Relaxed structures from a DFT study of As on Si's site next to interstitial N in SiC (P63mc); 4H polytype, on the quasi-cubic site of Si

They can include metastable forms, forms that only their symmetry keeps from distorting, and reference structures, such as a clean host or a free molecule. Many lattices were held, and may come from another functional. Learned potentials proposed many of the starting structures, and made any amorphous part.

A supercell with the defect (1 As, 80 C, 1 N and 79 Si atoms, charge +1, net moment 1 μB), relaxed in HSE06:
161
Lattice="-6.1558 10.6622 0 7.6948 -2.6655 -10.0772 -12.3116 -5.3311 0" pbc="T T T"
Si 0.024 -5.304 -10.075
Si -6.218 -0.08 -10.071
Si -3.051 -0.062 -10.07
Si 0.031 -0.042 -10.066
Si 3.081 0.01 -10.075
Si -7.725 2.646 -10.066
Si 1.537 2.663 -10.068
Si 3.062 5.324 -10.074
As -4.737 2.484 -9.961
Si -1.407 2.484 -9.953
C -3.074 5.3 -8.265
C -6.154 -5.33 -8.191
C -3.076 -5.334 -8.192
C -7.7 -2.671 -8.189
C -4.617 -2.665 -8.193
C -1.532 -2.671 -8.193
C 1.545 -2.667 -8.188
C 4.621 -2.659 -8.191
C -9.24 -0.004 -8.183
C -6.177 -0.012 -8.188
C -3.071 -0.009 -8.191
C 0.016 -0.015 -8.172
C 3.081 0 -8.183
C -10.776 2.664 -8.19
C -7.702 2.659 -8.181
C 1.543 2.66 -8.176
C -6.15 5.326 -8.193
C -0.004 5.329 -8.191
C -4.658 2.612 -8.066
C -1.494 2.618 -8.101
Si -4.618 -6.221 -7.563
Si -6.16 -3.556 -7.566
Si -3.074 -3.556 -7.569
Si 0.005 -3.554 -7.557
Si -7.71 -0.903 -7.55
Si -4.624 -0.884 -7.576
Si -1.527 -0.9 -7.551
Si 4.618 -0.885 -7.557
Si -9.248 1.772 -7.552
Si -7.698 4.441 -7.559
Si -1.53 4.428 -7.571
Si 1.534 4.437 -7.553
Si -4.619 4.451 -7.56
Si -3.073 7.102 -7.576
Si -0.002 7.108 -7.56
Si 1.551 -0.897 -7.544
Si -6.214 1.739 -7.495
Si -3.053 1.742 -7.511
Si 0.038 1.748 -7.501
Si 3.081 1.772 -7.55
C -7.696 -6.22 -5.662
C -9.231 -3.556 -5.655
C -6.156 -3.548 -5.675
C -3.08 -3.546 -5.679
C -10.777 -0.891 -5.658
C -7.7 -0.89 -5.657
C -1.539 -0.887 -5.657
C 1.545 -0.893 -5.651
C -4.621 -0.845 -5.703
C -12.313 1.778 -5.664
C -9.241 1.778 -5.657
C -10.774 4.443 -5.667
C -7.696 4.446 -5.666
C -4.617 4.445 -5.671
C -1.544 4.444 -5.673
C -6.157 7.109 -5.664
C -3.078 7.098 -5.679
C -6.179 1.78 -5.631
C -3.078 1.783 -5.642
C 0.015 1.766 -5.625
Si -6.157 -5.329 -5.058
Si -4.617 -2.611 -5.118
Si -9.234 5.337 -5.056
Si -9.23 -5.331 -5.034
Si -10.763 -2.665 -5.024
Si -7.693 -2.665 -5.041
Si -1.541 -2.665 -5.04
Si -9.238 0 -5.036
Si -6.163 0.008 -5.036
Si -3.077 0.01 -5.04
Si 0.007 -0.008 -5.022
Si -10.776 2.668 -5.039
Si -7.71 2.675 -5.025
Si -4.624 2.67 -5.033
Si -1.53 2.671 -5.033
Si -6.16 5.336 -5.037
Si -3.077 5.33 -5.042
Si -0.003 5.332 -5.043
Si -4.615 7.992 -5.042
Si -1.541 7.994 -5.049
C -4.615 -2.544 -3.277
C -12.314 0.002 -3.152
C -6.161 0.032 -3.157
C -3.071 0.034 -3.158
C -13.853 2.666 -3.155
C -12.295 5.344 -3.15
C -9.252 5.349 -3.156
C -3.085 5.335 -3.154
C -4.617 7.996 -3.151
C -9.223 -5.329 -3.141
C -10.765 -2.663 -3.138
C -7.688 -2.661 -3.145
C -9.232 0.002 -3.146
C 0.004 -0.001 -3.138
C -10.773 2.666 -3.141
C -7.707 2.686 -3.144
C -4.622 2.682 -3.149
C -1.534 2.68 -3.148
C -6.169 5.34 -3.145
C -7.699 8.001 -3.146
Si -10.767 6.362 -2.726
Si -10.767 -4.442 -2.518
Si -7.677 -4.438 -2.538
Si -12.306 -1.772 -2.518
Si -9.228 -1.775 -2.517
Si -6.157 -1.735 -2.548
Si -3.068 -1.733 -2.549
Si -13.856 0.883 -2.526
Si -10.773 0.883 -2.523
Si -7.699 0.907 -2.521
Si -4.616 0.909 -2.523
Si -1.53 0.907 -2.522
Si -12.31 3.549 -2.542
Si -15.391 3.552 -2.524
Si -9.242 3.568 -2.51
Si -6.162 3.565 -2.516
Si -3.078 3.561 -2.52
Si -7.716 6.225 -2.51
Si -4.624 6.221 -2.52
Si -6.156 8.884 -2.517
N -10.772 6.837 -1.091
C -10.768 -4.448 -0.622
C -12.301 -1.778 -0.624
C -9.221 -1.794 -0.623
C -6.186 -1.684 -0.645
C -3.033 -1.672 -0.645
C -13.869 0.846 -0.629
C -10.772 0.857 -0.627
C -7.695 0.885 -0.627
C -4.612 0.912 -0.625
C -1.515 0.921 -0.628
C -12.358 3.408 -0.626
C -15.396 3.543 -0.623
C -9.194 3.457 -0.614
C -3.078 3.55 -0.625
C -6.155 3.556 -0.617
C -13.849 6.215 -0.619
C -7.726 6.205 -0.603
C -4.625 6.217 -0.622
C -6.163 8.878 -0.622
C -10.743 5.726 -0.327
Si -10.763 8.229 -0.076
Si -13.841 -2.652 -0.003
Si -10.769 -2.671 -0.002
Si -12.315 -0.016 -0.003
Si -9.224 -0.015 -0.004
Si -6.164 0.049 0
Si -0.004 -0.002 -0.003
Si -3.051 0.064 -0.004
Si -3.095 5.311 -0.002
Si -7.714 8.003 -0.001
